Crystal record: CuLa2N2 (I4/mmm)

CuLa2N2 was derived from MgLa2N2 (I4/mmm; itself a constructed crystal) by replacing Mg by Cu.

Method
We optimised the atoms and lattice with plane-wave r2SCAN in our DFT code, keeping the symmetry. For comparison we relaxed it with PBEsol (our DFT code).

Computing times, on virtual CPUs of a shared AMD EPYC server
Method | k-points | One run
r2SCAN (our DFT code) | 10×10×10 | 44 s on 1 CPU
PBEsol (our DFT code) | 10×10×10 | 29 s on 1 CPU
r2SCAN+D3(BJ) (VASP) | 10×10×10 | not given
HSE06 (our DFT code) | 8×8×8 | 35 s on 4 CPUs
One run is the wall time to compute the 5-atom cell from scratch, at fixed geometry with those k-points, plus any analysis of its bands, orbitals and charges, which differs between methods.

The plasma energy is the unscreened one, from the bands' slopes on the Fermi surface, which was sampled on a fine grid of its own, and not on the k-mesh. It is not the plasmon's energy, which is shifted by transitions between bands. Among metals that have been measured, Drude fits to optical data mostly come within 10% of such values for simple and noble metals. They are up to about 40% lower for transition metals and their compounds, and lower still for strongly correlated ones. The mean over directions is a root mean square. The resistivity is only the part that phonons cause in a perfect, ordered crystal, by the Boltzmann equation with harmonic phonons and no thermal expansion. In tests, half of 74 compounds measured 1.1 to 2 times r2SCAN's value, or 1.2 to 2.1 times PBEsol's, in part from their defects. A quarter measured more, carbides often several times as much, and a few about a third less than was computed. The mean over directions is the inverse of the mean conductivity, and is near a polycrystal's value.

Properties
Method | Formation energy (eV/atom) | Volume per atom (Å³) | Resistivity from phonons at 300 K (mean over directions), in μΩ cm | Drude plasma energy (mean over directions), in eV
r2SCAN | −1.171 | 17.39 | 22.5 | 3.95
PBEsol | −1.093 | 16.87 | 19.5 | 3.98

It has no band gap in r2SCAN. It has none in HSE06 either.

Stability
At 0 K, r2SCAN finds no imaginary vibration in a supercell of 320 atoms.

Structure
Tetragonal, I4/mmm (No. 139), with a = 3.786 Å, c = 12.131 Å
N 4e (0, 0, 0.1550)
Cu 2a (0, 0, 0)
La 4e (0, 0, 0.3512)